Relaxed point defects in BN (P63/mmc)

Each is one defect in a periodic cell, named by the atoms that it adds and removes. Nearby atoms may have rearranged, and its site needn't be the most stable one. Unless it was free, the lattice is the bulk crystal's, which may come from another functional.

Cd in place of one B atom (B47CdN48, atomic moments summing to 0.8 μB), loosely relaxed in r2SCAN+rVV10:
96
Lattice="3.7509 -6.4968 6.5259 -7.5018 0 6.5259 -5.0012 -8.6623 0" pbc="T T T"
B -1.252 -0.765 1.421
N -3.623 -8.044 1.468
N -2.491 -5.805 1.526
B -3.74 -5.054 1.483
N -3.74 -3.605 1.49
B -2.489 -2.912 1.505
N -2.511 -1.481 1.464
N 0.017 -1.477 1.48
B -1.251 -5.082 1.576
N -1.239 -3.638 1.553
B 0.009 -2.911 1.554
Cd -5.002 -7.286 2.889
N 1.242 -5.028 4.848
B -3.757 -12.249 4.882
N -5.01 -11.524 4.923
N -2.509 -11.526 4.878
B -2.501 -10.089 4.934
N -8.76 -9.36 4.909
N -1.258 -9.36 4.896
B -8.77 -7.918 4.934
B -1.249 -7.919 4.926
N -0.008 -7.193 4.865
B -0.006 -5.75 4.875
N -1.26 -5.029 4.917
B -6.263 -3.577 4.928
B -1.258 -3.585 4.919
N -5.01 -2.864 4.907
N -2.509 -2.863 4.927
B -5.013 -1.418 4.878
B -7.518 -10.085 4.953
B -5.009 -10.09 5.011
N -6.262 -9.363 5.044
N -3.756 -9.364 5.038
N -7.514 -7.194 5.03
N -2.503 -7.195 5.035
B -7.517 -5.746 4.993
B -2.503 -5.747 5.004
N -6.261 -5.025 5.029
N -3.758 -5.025 5.04
B -3.76 -3.578 4.951
B -6.29 -7.932 5.135
B -3.729 -7.933 5.134
N -5.009 -7.195 5.143
B -5.011 -5.719 5.124
N -2.63 -14.527 7.937
B -3.786 -13.735 7.984
N -1.26 -12.137 8.043
B -2.514 -11.526 8.026
N -9.962 -10.173 8.047
B -11.205 -9.436 7.991
B -9.964 -7.266 8.017
B -0.002 -7.241 8.044
N -0.035 -5.799 8.041
N -3.759 -12.282 8.051
B -4.999 -11.569 8.13
N -2.516 -10.081 8.064
B -8.731 -9.418 8.097
B -3.76 -9.388 8.148
B -1.247 -9.393 8.063
N -8.701 -7.974 8.067
N -1.253 -7.954 8.105
B -7.479 -7.24 8.148
B -1.262 -5.071 8.133
N -6.245 -3.64 8.14
B -4.985 -2.935 8.127
N -6.25 -12.292 8.157
B -7.496 -11.578 8.174
N -7.485 -10.137 8.165
N -5.001 -10.124 8.17
B -6.245 -9.406 8.185
N -6.234 -7.962 8.188
N -3.75 -7.95 8.186
B -4.994 -7.235 8.212
B -2.497 -7.236 8.167
N -7.495 -5.797 8.155
N -5 -5.796 8.202
N -2.503 -5.798 8.184
B -6.25 -5.076 8.179
B -3.747 -5.082 8.202
N -3.738 -3.647 8.179
N -8.76 -13.691 11.347
B -7.514 -14.412 11.382
N -6.259 -13.691 11.399
B -8.759 -12.252 11.382
B -6.261 -12.249 11.399
N -7.509 -11.526 11.375
N -5.007 -11.527 11.424
B -7.508 -10.085 11.382
B -5.01 -10.082 11.389
N -6.258 -9.36 11.363
N -3.759 -9.361 11.39
B -6.257 -7.916 11.365
B -3.759 -7.914 11.367
N -5.009 -7.195 11.351
N -2.508 -7.195 11.37
B -5.006 -5.749 11.367

Tl in place of one B atom (B47N48Tl), loosely relaxed in r2SCAN+rVV10:
96
Lattice="3.7509 -6.4968 6.5259 -7.5018 0 6.5259 -5.0012 -8.6623 0" pbc="T T T"
N -2.507 -1.496 1.448
B -1.269 -0.773 1.408
N -5 -5.635 1.544
N -3.728 -3.609 1.502
B -2.486 -2.918 1.512
N 0.017 -1.478 1.54
B -3.683 -9.461 1.593
B -1.24 -5.087 1.636
B -3.735 -5.044 1.57
N -1.234 -3.642 1.579
B 0.015 -2.915 1.579
B -2.428 -7.275 1.667
N -2.484 -5.808 1.671
N -3.546 -8.093 1.824
Tl -5.16 -7.266 2.8
N -0.015 -7.187 4.847
N 1.234 -5.021 4.832
B -3.763 -12.242 4.869
N -5.017 -11.517 4.907
N -2.515 -11.518 4.866
B -2.508 -10.082 4.93
N -8.768 -9.352 4.91
N -1.265 -9.353 4.884
B -1.256 -7.913 4.918
B -0.012 -5.744 4.858
N -1.267 -5.021 4.901
B -6.27 -3.568 4.936
B -3.768 -3.57 4.945
B -1.266 -3.578 4.904
N -5.017 -2.856 4.904
N -2.517 -2.856 4.914
B -5.021 -1.41 4.882
B -7.526 -10.079 4.951
B -5.015 -10.085 5.008
N -6.27 -9.357 5.046
N -3.764 -9.357 5.039
B -8.78 -7.911 4.952
N -7.523 -7.186 5.049
N -2.51 -7.187 5.035
B -7.527 -5.737 5.015
B -2.509 -5.74 4.997
N -6.269 -5.017 5.042
N -3.765 -5.018 5.037
B -6.303 -7.928 5.142
B -3.73 -7.929 5.124
N -5.017 -7.187 5.132
B -5.017 -5.704 5.128
N -2.617 -14.534 7.808
B -3.791 -13.76 7.904
N -3.751 -12.295 8.002
B -2.502 -11.519 7.999
N -9.946 -10.186 8.009
N -2.512 -10.082 8.012
B -1.239 -9.399 8.045
B 0.002 -7.249 8.013
N -0.04 -5.805 7.986
N -6.241 -12.303 8.133
B -7.482 -11.586 8.148
B -4.988 -11.58 8.097
N -7.471 -10.145 8.133
N -4.986 -10.132 8.146
B -8.715 -9.429 8.07
B -3.75 -9.389 8.113
N -8.679 -7.981 8.058
N -1.244 -7.962 8.097
B -7.46 -7.25 8.131
B -1.262 -5.082 8.106
N -6.234 -3.643 8.143
B -4.969 -2.944 8.094
B -6.229 -9.418 8.158
N -6.218 -7.971 8.158
N -3.742 -7.953 8.176
B -4.983 -7.239 8.199
B -2.487 -7.244 8.159
N -7.483 -5.806 8.174
N -4.994 -5.801 8.189
N -2.502 -5.807 8.182
B -6.243 -5.078 8.181
B -3.741 -5.088 8.192
N -3.725 -3.656 8.153
N -8.766 -13.683 11.343
B -6.264 -7.909 11.35
N -5.016 -7.188 11.339
B -7.522 -14.404 11.383
N -6.268 -13.684 11.418
B -8.766 -12.245 11.377
B -6.27 -12.241 11.411
N -7.515 -11.519 11.375
N -5.016 -11.518 11.44
B -7.514 -10.077 11.374
B -5.016 -10.073 11.392
N -6.265 -9.354 11.352
N -3.765 -9.353 11.394
B -3.766 -7.906 11.368
N -2.515 -7.187 11.379
B -5.013 -5.742 11.362

Tl in place of one B atom (B47N48Tl, charge +2, atomic moments summing to 1.6 μB), loosely relaxed in r2SCAN+rVV10:
96
Lattice="3.7509 -6.4968 6.5259 -7.5018 0 6.5259 -5.0012 -8.6623 0" pbc="T T T"
B -3.692 -5.045 1.435
N -2.49 -1.472 1.44
N 0.024 -1.476 1.439
B -1.235 -0.784 1.381
N -2.463 -5.789 1.486
N -3.725 -3.614 1.471
N -1.226 -3.628 1.544
B -2.471 -2.909 1.488
B 0.027 -2.921 1.54
N -3.587 -8.045 1.601
B -1.211 -5.066 1.565
Tl -5.056 -7.225 2.957
N 1.225 -5.034 4.827
B -3.774 -12.255 4.861
N -5.026 -11.529 4.914
N -2.523 -11.533 4.86
B -2.512 -10.099 4.932
N -8.776 -9.366 4.922
N -1.272 -9.368 4.888
B -8.791 -7.927 4.949
B -1.258 -7.929 4.932
N -0.022 -7.201 4.85
B -0.022 -5.758 4.86
N -1.277 -5.036 4.916
B -6.279 -3.576 4.946
B -1.276 -3.591 4.92
N -5.025 -2.868 4.92
N -2.526 -2.869 4.934
B -5.03 -1.424 4.878
B -7.538 -10.095 4.974
B -5.025 -10.102 5.039
B -2.513 -5.751 5.042
B -7.537 -5.749 5.034
B -3.776 -3.578 4.975
N -6.279 -9.371 5.083
N -3.77 -9.372 5.063
N -7.533 -7.201 5.073
N -2.514 -7.202 5.068
N -6.278 -5.028 5.073
N -3.771 -5.028 5.084
B -6.328 -7.951 5.205
B -3.72 -7.953 5.194
N -5.024 -7.199 5.178
B -5.025 -5.696 5.201
N -2.596 -14.513 7.946
B -3.789 -13.713 7.92
N -3.75 -12.277 7.972
N -1.237 -12.15 8.021
B -2.524 -11.526 7.954
N -2.492 -10.098 8.039
B -11.212 -9.465 7.983
B -1.23 -9.39 8.048
B -9.919 -7.222 8.017
B 0.011 -7.237 8.024
N -0.01 -5.792 8.007
N -6.237 -12.288 8.148
B -4.999 -11.558 8.099
N -9.96 -10.149 8.052
B -8.713 -9.412 8.108
B -3.743 -9.387 8.142
N -8.699 -7.964 8.08
N -1.231 -7.955 8.105
B -1.251 -5.064 8.121
N -6.228 -3.629 8.15
B -4.97 -2.927 8.14
B -7.483 -11.57 8.18
N -7.475 -10.126 8.172
N -4.982 -10.12 8.164
B -6.228 -9.401 8.189
N -6.22 -7.957 8.188
N -3.732 -7.951 8.184
B -7.459 -7.231 8.161
B -4.976 -7.23 8.217
B -2.48 -7.232 8.169
N -7.475 -5.793 8.169
N -4.984 -5.79 8.204
N -2.487 -5.794 8.19
B -6.229 -5.068 8.193
B -3.731 -5.073 8.212
N -3.726 -3.635 8.193
N -8.776 -13.698 11.319
B -8.773 -12.258 11.347
N -6.273 -9.369 11.345
B -6.273 -7.925 11.342
B -3.776 -7.921 11.348
N -5.025 -7.201 11.332
B -5.023 -5.756 11.33
B -7.531 -14.419 11.351
N -6.276 -13.698 11.4
B -6.276 -12.255 11.387
N -7.523 -11.533 11.359
N -5.022 -11.534 11.428
B -7.521 -10.091 11.362
B -5.024 -10.087 11.38
N -3.773 -9.366 11.384
N -2.524 -7.201 11.364

Tl in place of one B atom (B47N48Tl, charge -2), loosely relaxed in r2SCAN+rVV10:
96
Lattice="3.7509 -6.4968 6.5259 -7.5018 0 6.5259 -5.0012 -8.6623 0" pbc="T T T"
B 0.011 -2.885 1.645
N -1.239 -3.63 1.691
B -2.497 -2.915 1.683
N -2.513 -1.486 1.67
B -1.256 -5.076 1.782
N -3.743 -3.63 1.761
N 0.015 -1.453 1.758
B -3.697 -9.394 1.865
B -1.271 -0.73 1.853
B -2.448 -7.275 2.027
N -6.367 -8.022 2.076
N -2.486 -5.783 2.077
N -3.603 -8.033 2.154
B -3.75 -5.009 2.231
N -5.003 -5.489 2.802
B -5.014 -5.756 4.4
N -2.513 -11.542 4.646
B -3.759 -12.262 4.747
N 1.248 -5.046 4.704
B -2.518 -10.101 4.806
N -1.265 -9.377 4.825
B -8.764 -7.93 4.84
B -3.783 -7.926 4.847
N -5.014 -7.217 4.822
B -5.013 -1.442 4.826
N -5.001 -11.547 4.907
B -7.506 -10.096 4.95
B -5.009 -10.097 4.929
N -8.766 -9.377 4.874
N -3.759 -9.386 4.924
B -6.244 -7.923 4.869
B -1.271 -7.929 4.888
N -7.523 -7.211 4.913
N -2.509 -7.21 4.924
N -0.009 -7.209 4.864
B -7.516 -5.761 4.924
B -2.514 -5.761 4.95
B -0.003 -5.764 4.863
N -6.29 -5.038 4.896
N -3.741 -5.039 4.906
B -6.272 -3.615 4.909
B -3.755 -3.617 4.941
N -5.014 -2.881 4.887
N -6.26 -9.38 4.966
N -1.243 -5.044 4.98
B -1.253 -3.602 4.963
N -2.503 -2.877 4.985
Tl -1.196 -13.385 7.208
B -7.478 -11.574 8.04
N -3.742 -7.963 8.003
B -4.987 -7.234 7.981
B -2.493 -7.244 8.003
N -5 -5.792 7.969
N -2.5 -5.801 7.979
B -6.251 -5.067 8.034
B -3.747 -5.077 7.954
N -3.73 -3.634 7.977
N -6.23 -12.294 8.112
N -7.474 -10.131 8.074
N -4.983 -10.132 8.147
B -6.228 -9.407 8.079
B -3.738 -9.404 8.115
N -6.225 -7.963 8.05
N -1.249 -7.97 8.067
B -7.471 -7.238 8.144
B -1.255 -5.079 8.097
N -6.24 -3.624 8.07
B -4.979 -2.911 8.05
N -9.962 -10.148 8.163
B -8.724 -9.406 8.161
B -1.242 -9.406 8.211
B 0.001 -7.244 8.157
N -7.497 -5.792 8.151
N -0.034 -5.8 8.226
B -4.969 -11.579 8.26
N -2.5 -10.116 8.264
N -8.691 -7.963 8.267
B -3.774 -13.77 8.496
N -3.741 -12.28 8.549
B -2.489 -11.501 8.731
N -3.763 -5.054 10.844
B -7.516 -14.431 11.07
B -8.768 -12.269 11.057
N -7.519 -11.538 11.147
B -5.009 -5.766 11.07
N -6.272 -13.708 11.224
N -5.014 -7.207 11.217
N -2.514 -7.21 11.215
B -6.273 -12.261 11.27
B -7.522 -10.099 11.295
B -6.266 -7.929 11.336
B -3.765 -7.933 11.282
N -5.036 -11.54 11.446
B -5.022 -10.098 11.419
N -6.271 -9.373 11.366
N -3.774 -9.367 11.427

Tl in place of one B atom (B47N48Tl, charge -1, atomic moments summing to 0.8 μB), loosely relaxed in r2SCAN+rVV10:
96
Lattice="3.7509 -6.4968 6.5259 -7.5018 0 6.5259 -5.0012 -8.6623 0" pbc="T T T"
B 0.008 -2.927 1.628
N -1.247 -3.647 1.692
B -2.492 -2.917 1.696
N -2.497 -1.48 1.667
N 0.013 -1.494 1.722
B -3.731 -9.438 1.796
B -1.265 -5.088 1.786
N -3.743 -3.615 1.805
B -1.237 -0.767 1.812
N -3.658 -8.057 2.025
N -6.321 -8.044 2.007
B -2.494 -7.25 2.01
N -2.513 -5.785 2.076
B -3.758 -4.992 2.268
N -5.002 -5.504 2.817
B -5.012 -5.76 4.439
N -2.514 -11.541 4.577
B -3.76 -12.263 4.706
N 1.248 -5.048 4.68
B -2.516 -10.102 4.777
N -1.263 -9.38 4.806
B -8.764 -7.934 4.848
N -5.013 -7.224 4.845
B -5.012 -1.445 4.839
N -4.999 -11.55 4.891
B -5.008 -10.102 4.934
N -8.766 -9.379 4.89
N -3.756 -9.389 4.924
B -6.246 -7.928 4.913
B -3.78 -7.931 4.896
B -1.268 -7.932 4.887
N -7.522 -7.213 4.922
N -2.509 -7.214 4.931
N -0.008 -7.21 4.861
B -7.516 -5.762 4.935
B -0.004 -5.766 4.854
N -6.289 -5.04 4.915
N -3.74 -5.041 4.926
B -6.273 -3.616 4.927
N -5.015 -2.883 4.908
B -7.507 -10.099 4.97
N -6.258 -9.383 4.985
B -2.513 -5.762 4.965
N -1.242 -5.046 4.98
B -3.755 -3.617 4.963
B -1.252 -3.604 4.965
N -2.502 -2.879 5.001
Tl -1.219 -13.212 7.05
N -3.739 -7.956 8.026
B -4.993 -7.238 8.005
B -2.486 -7.235 8.028
N -4.997 -5.799 7.98
N -2.481 -5.794 8
B -6.253 -5.085 8.036
B -3.74 -5.08 7.965
N -3.728 -3.636 7.986
B -4.985 -2.925 8.04
N -6.219 -12.288 8.127
B -7.477 -11.572 8.051
N -9.978 -10.153 8.139
N -7.486 -10.128 8.09
B -6.236 -9.407 8.105
B -3.737 -9.394 8.148
N -6.242 -7.964 8.079
N -1.235 -7.951 8.096
B -1.23 -5.07 8.116
N -6.242 -3.644 8.057
N -4.983 -10.125 8.175
B -8.742 -9.409 8.164
B -7.495 -7.245 8.168
B 0.019 -7.232 8.172
N -7.51 -5.803 8.159
N 0.013 -5.787 8.245
B -4.965 -11.568 8.28
N -2.493 -10.098 8.309
B -1.237 -9.385 8.252
N -8.738 -7.966 8.286
B -3.733 -13.73 8.504
N -3.72 -12.267 8.566
B -2.48 -11.476 8.774
N -3.762 -5.059 10.821
B -7.511 -14.439 11.047
B -8.766 -12.262 10.97
B -5.014 -5.773 11.041
N -7.515 -11.538 11.089
N -6.271 -13.71 11.214
B -6.269 -12.262 11.239
N -5.013 -7.209 11.212
N -2.513 -7.213 11.218
B -7.52 -10.099 11.264
B -6.266 -7.931 11.33
B -3.765 -7.937 11.281
N -5.036 -11.543 11.44
B -5.022 -10.099 11.416
N -6.271 -9.376 11.358
N -3.774 -9.369 11.438

Tl in place of one B atom (B47N48Tl, charge +1, atomic moments summing to 0.8 μB), loosely relaxed in r2SCAN+rVV10:
96
Lattice="3.7509 -6.4968 6.5259 -7.5018 0 6.5259 -5.0012 -8.6623 0" pbc="T T T"
B -1.228 -0.805 1.411
B -2.449 -7.278 1.542
B -3.739 -5.054 1.492
N -3.738 -3.614 1.49
B -2.487 -2.921 1.52
N -2.497 -1.48 1.477
N 0.024 -1.496 1.498
N -3.615 -8.078 1.586
N -2.501 -5.817 1.579
B -1.25 -5.093 1.607
N -1.245 -3.648 1.576
B 0.01 -2.936 1.572
Tl -5.014 -7.218 2.863
N 1.235 -5.021 4.837
B -3.763 -12.242 4.869
N -5.016 -11.517 4.913
N -2.514 -11.52 4.867
B -2.503 -10.085 4.937
N -8.767 -9.354 4.911
N -1.263 -9.354 4.895
B -8.782 -7.913 4.944
B -1.251 -7.915 4.934
N -0.013 -7.188 4.86
B -0.012 -5.745 4.866
N -1.267 -5.023 4.917
B -6.27 -3.565 4.946
B -1.265 -3.579 4.915
N -5.015 -2.857 4.916
N -2.516 -2.857 4.925
B -5.02 -1.411 4.88
B -7.527 -10.081 4.957
B -5.014 -10.087 5.02
N -7.523 -7.187 5.047
B -7.527 -5.737 5.02
B -2.506 -5.74 5.025
B -3.767 -3.568 4.963
N -6.269 -9.358 5.051
N -3.761 -9.359 5.055
N -5.018 -7.188 5.14
N -2.508 -7.19 5.058
N -6.269 -5.015 5.06
N -3.764 -5.018 5.063
B -6.313 -7.935 5.156
B -3.72 -7.937 5.162
B -5.018 -5.692 5.161
N -2.643 -14.541 7.917
B -3.801 -13.704 7.933
N -3.759 -12.27 8.001
N -1.276 -12.158 8.004
B -2.518 -11.508 7.994
N -9.955 -10.19 8.037
N -2.512 -10.08 8.043
B -11.19 -9.472 8.04
B 0.006 -7.242 8.047
N -0.019 -5.796 8.033
B -5.006 -11.563 8.113
B -8.724 -9.432 8.086
B -3.755 -9.384 8.137
B -1.241 -9.391 8.059
N -8.699 -7.986 8.053
N -1.241 -7.954 8.116
B -7.475 -7.25 8.139
B -1.26 -5.071 8.137
B -4.978 -2.952 8.122
N -6.245 -12.296 8.157
B -7.492 -11.583 8.174
N -7.481 -10.143 8.159
N -4.993 -10.123 8.164
B -6.24 -9.413 8.179
N -6.231 -7.97 8.171
N -3.746 -7.951 8.185
B -4.992 -7.238 8.209
B -2.49 -7.238 8.175
N -7.497 -5.808 8.17
N -4.998 -5.802 8.195
N -2.496 -5.802 8.194
B -6.25 -5.085 8.188
B -3.743 -5.088 8.206
N -6.243 -3.651 8.153
N -3.732 -3.656 8.178
N -8.767 -13.685 11.336
N -5.015 -7.187 11.344
B -5.013 -5.742 11.346
B -7.521 -14.406 11.372
N -6.267 -13.685 11.406
B -8.764 -12.246 11.369
B -6.268 -12.242 11.402
N -7.514 -11.52 11.372
N -5.013 -11.52 11.436
B -7.512 -10.079 11.377
B -5.015 -10.074 11.393
N -6.264 -9.354 11.359
N -3.765 -9.353 11.396
B -6.262 -7.911 11.355
B -3.765 -7.907 11.363
N -2.514 -7.188 11.371

Pd in place of one B atom (B47N48Pd, charge -1, atomic moments summing to 1.7 μB), loosely relaxed in r2SCAN+rVV10:
96
Lattice="3.7509 -6.4968 6.5259 -7.5018 0 6.5259 -5.0012 -8.6623 0" pbc="T T T"
N -3.645 -8.01 1.186
N -2.488 -5.789 1.51
B -1.249 -5.071 1.544
N -3.74 -3.599 1.466
N -1.242 -3.625 1.53
B -2.495 -2.898 1.467
B 0.008 -2.898 1.538
N -2.51 -1.469 1.46
N 0.012 -1.468 1.5
B -3.748 -5.044 1.596
B -1.259 -0.743 1.582
N -6.354 -8.041 1.849
N -4.974 -5.647 1.872
Pd -4.654 -7.434 2.875
B -5.02 -1.425 4.846
B -3.766 -12.255 4.919
N -5.019 -11.534 4.944
N -2.517 -11.532 4.906
B -7.521 -10.086 4.915
B -2.519 -10.091 4.933
N -8.77 -9.365 4.865
N -1.271 -9.363 4.888
B -8.775 -7.92 4.879
B -1.265 -7.919 4.916
N -7.528 -7.194 4.948
N -0.015 -7.198 4.882
B -7.526 -5.75 4.926
B -0.014 -5.755 4.904
N -1.266 -5.034 4.932
N 1.234 -5.034 4.891
B -6.272 -3.586 4.89
B -3.768 -3.589 4.918
B -1.267 -3.591 4.928
N -5.018 -2.869 4.873
N -2.517 -2.868 4.911
B -5.02 -10.094 4.986
N -6.271 -9.369 4.996
N -3.77 -9.373 5.004
B -6.291 -7.926 5.013
B -3.766 -7.923 5.002
N -2.51 -7.195 4.991
B -2.515 -5.752 4.976
B -5.025 -5.738 5.019
N -6.275 -5.028 4.961
N -3.767 -5.03 4.997
N -5.036 -7.191 5.107
B -11.223 -9.404 7.912
B -9.976 -7.249 7.921
N -9.974 -10.146 8.022
N -8.711 -7.963 8.035
N -7.485 -10.127 8.144
N -2.505 -10.097 8.12
B -8.734 -9.406 8.064
B -1.246 -9.392 8.06
N -3.748 -7.945 8.147
N -1.252 -7.948 8.064
B -7.482 -7.234 8.114
B -2.495 -7.231 8.119
B 0.002 -7.231 8.052
N -7.492 -5.791 8.113
N -2.503 -5.789 8.135
N -0.016 -5.79 8.107
B -6.248 -5.066 8.135
B -1.25 -5.07 8.139
N -6.24 -3.628 8.104
N -3.737 -3.631 8.149
B -4.986 -2.912 8.1
N -6.241 -12.288 8.179
B -7.487 -11.569 8.159
B -4.981 -11.571 8.222
N -4.99 -10.121 8.19
B -6.237 -9.404 8.168
B -3.745 -9.389 8.151
N -6.235 -7.959 8.164
B -4.994 -7.229 8.167
N -4.997 -5.787 8.163
B -3.745 -5.069 8.157
B -3.747 -13.746 8.266
N -3.742 -12.285 8.306
B -2.479 -11.549 8.276
N -2.516 -7.2 11.349
B -7.521 -14.416 11.385
N -8.769 -13.695 11.364
N -6.268 -13.693 11.368
B -8.77 -12.257 11.405
B -6.274 -12.251 11.389
N -7.522 -11.527 11.386
N -5.023 -11.527 11.404
B -7.522 -10.085 11.393
B -5.02 -10.085 11.387
N -6.27 -9.363 11.376
N -3.769 -9.363 11.38
B -6.266 -7.919 11.389
B -3.767 -7.918 11.37
N -5.017 -7.198 11.376
B -5.014 -5.753 11.399

Pd in place of one B atom (B47N48Pd, charge +1), loosely relaxed in r2SCAN+rVV10:
96
Lattice="3.7509 -6.4968 6.5259 -7.5018 0 6.5259 -5.0012 -8.6623 0" pbc="T T T"
B -3.108 -3.213 1.514
B -1.855 -5.374 1.619
N -1.862 -3.935 1.58
B -0.611 -3.22 1.617
B -1.873 -1.078 1.64
B -4.352 -9.744 1.669
B -3.078 -7.534 1.678
N -3.103 -6.093 1.696
B -4.34 -5.351 1.68
N -0.614 -1.78 1.683
N -4.248 -8.333 1.809
Pd -5.622 -7.559 2.934
N -0.636 -9.06 4.844
B -3.132 -11.952 4.883
N -4.387 -11.225 4.892
N -1.886 -11.227 4.87
B -6.908 -9.795 4.923
B -4.369 -9.797 4.923
B -1.878 -9.787 4.869
N -8.143 -9.062 4.917
N -5.639 -9.058 4.942
N -3.134 -9.061 4.908
B -8.164 -7.626 4.925
B -3.115 -7.625 4.914
B -0.631 -7.618 4.852
N -9.39 -6.895 4.891
N -6.888 -6.895 4.944
N -4.392 -6.895 4.943
N -1.888 -6.894 4.868
N 0.613 -6.894 4.854
B 0.614 -5.452 4.869
B -6.895 -5.426 4.935
B -4.388 -5.425 4.935
B -1.886 -5.448 4.873
N -8.139 -4.726 4.89
N -5.641 -4.724 4.942
N -3.141 -4.727 4.888
N -0.64 -4.727 4.865
N 1.862 -4.728 4.884
B -5.644 -3.276 4.896
B -3.144 -3.281 4.883
B -0.637 -3.287 4.882
N -6.891 -2.561 4.877
N -4.391 -2.563 4.882
N -1.89 -2.562 4.886
B -4.399 -1.122 4.887
N -5.641 -0.398 4.878
B -5.64 -7.618 5.123
N -0.613 -10.415 8.041
B -1.866 -9.698 8.049
N -1.872 -8.259 8.03
N 0.624 -8.271 8.015
B -0.622 -7.542 8.031
N -6.87 -12.594 8.109
B -8.117 -11.873 8.104
B -5.625 -11.869 8.15
N -10.601 -10.446 8.082
N -8.111 -10.431 8.101
N -5.618 -10.428 8.119
N -3.122 -10.41 8.072
B -9.357 -9.713 8.091
B -6.865 -9.708 8.113
B -4.373 -9.7 8.093
N -9.346 -8.27 8.086
N -6.862 -8.265 8.1
N -4.369 -8.259 8.082
B -8.105 -7.539 8.107
B -5.616 -7.54 8.123
B -3.119 -7.539 8.069
N -8.111 -6.098 8.127
N -5.616 -6.1 8.115
N -3.121 -6.098 8.071
N -0.635 -6.099 8.051
B -6.863 -5.377 8.131
B -4.367 -5.378 8.106
B -1.877 -5.372 8.074
N -6.863 -3.937 8.131
N -4.361 -3.939 8.098
B -5.609 -3.224 8.102
B -4.403 -14.029 8.19
N -4.377 -12.588 8.232
B -3.14 -11.845 8.217
N -3.233 -14.828 8.321
N -1.864 -12.45 8.391
B -6.896 -14.116 11.408
N -8.139 -13.391 11.408
B -8.138 -11.95 11.394
B -5.642 -11.946 11.405
N -6.886 -11.226 11.385
B -6.887 -9.782 11.373
B -4.391 -9.774 11.398
N -5.639 -9.058 11.379
B -5.637 -7.614 11.386
B -3.143 -7.614 11.4
N -4.389 -6.892 11.401
B -4.39 -5.45 11.417

Pd in place of one B atom (B47N48Pd, charge +3, atomic moments summing to 1.4 μB), loosely relaxed in r2SCAN+rVV10:
96
Lattice="3.7509 -6.4968 6.5259 -7.5018 0 6.5259 -5.0012 -8.6623 0" pbc="T T T"
B -2.474 -2.208 1.507
B -1.216 -4.371 1.594
N -1.227 -2.932 1.553
B 0.025 -2.217 1.606
N -4.979 -9.437 1.706
B -3.715 -8.751 1.714
B -6.241 -8.742 1.681
B -2.429 -6.532 1.709
N -2.473 -5.09 1.693
B -3.704 -4.336 1.668
N -6.357 -7.333 1.878
N -3.598 -7.336 1.912
N -4.985 -4.946 1.853
Pd -4.991 -6.509 2.968
N -0.02 -7.9 4.846
B -0.017 -6.459 4.848
N 1.227 -5.731 4.85
N -2.524 -12.23 4.891
B -5.026 -10.789 4.875
B -2.519 -10.789 4.889
N -6.276 -10.063 4.879
N -3.773 -10.063 4.894
N -1.271 -10.066 4.879
B -8.787 -8.624 4.889
B -6.299 -8.636 4.92
B -3.751 -8.637 4.931
B -1.262 -8.627 4.878
N -10.029 -7.897 4.888
N -7.53 -7.901 4.919
N -5.024 -7.891 4.931
N -2.517 -7.903 4.924
B -7.549 -6.466 4.919
B -2.498 -6.467 4.918
N -8.774 -5.734 4.888
N -6.267 -5.738 4.927
N -3.78 -5.739 4.93
N -1.273 -5.735 4.86
B -6.277 -4.263 4.914
B -3.774 -4.262 4.913
B -1.273 -4.287 4.858
B 1.225 -4.288 4.865
N -7.523 -3.568 4.875
N -5.025 -3.562 4.915
N -2.527 -3.567 4.866
N -0.027 -3.566 4.852
B -5.028 -2.113 4.885
B -2.532 -2.121 4.87
N -6.278 -1.399 4.877
N -3.777 -1.401 4.875
B -5.026 -6.453 5.159
N 0.023 -9.41 8.03
B -1.23 -8.693 8.043
N -1.231 -7.256 8.031
N 1.262 -7.267 8.031
B 0.016 -6.537 8.044
N -5.001 -13.758 8.067
B -6.246 -13.032 8.069
N -8.728 -11.596 8.094
N -6.233 -11.592 8.096
B -9.973 -10.886 8.107
B -7.481 -10.875 8.096
B -4.992 -10.862 8.135
N -9.965 -9.442 8.11
N -7.475 -9.43 8.097
N -4.981 -9.421 8.104
N -2.488 -9.404 8.064
B -8.717 -8.71 8.107
B -6.229 -8.703 8.101
B -3.74 -8.69 8.085
N -8.708 -7.267 8.102
N -6.225 -7.261 8.086
N -3.733 -7.252 8.074
B -7.466 -6.537 8.098
B -4.979 -6.534 8.112
B -2.482 -6.535 8.063
N -7.476 -5.096 8.103
N -4.979 -5.095 8.097
N -2.487 -5.097 8.059
B -6.225 -4.376 8.111
B -3.729 -4.372 8.094
N -6.229 -2.934 8.119
B -3.774 -13.027 8.217
N -3.744 -11.585 8.228
B -2.517 -10.832 8.204
B -8.774 -12.954 11.424
B -6.28 -12.954 11.413
N -7.524 -12.23 11.42
B -7.524 -10.788 11.397
B -5.025 -10.785 11.395
N -6.272 -10.065 11.379
B -6.272 -8.62 11.368
B -3.775 -8.616 11.39
N -5.023 -7.897 11.374
B -5.024 -6.453 11.387
B -2.528 -6.451 11.406
N -3.776 -5.732 11.412
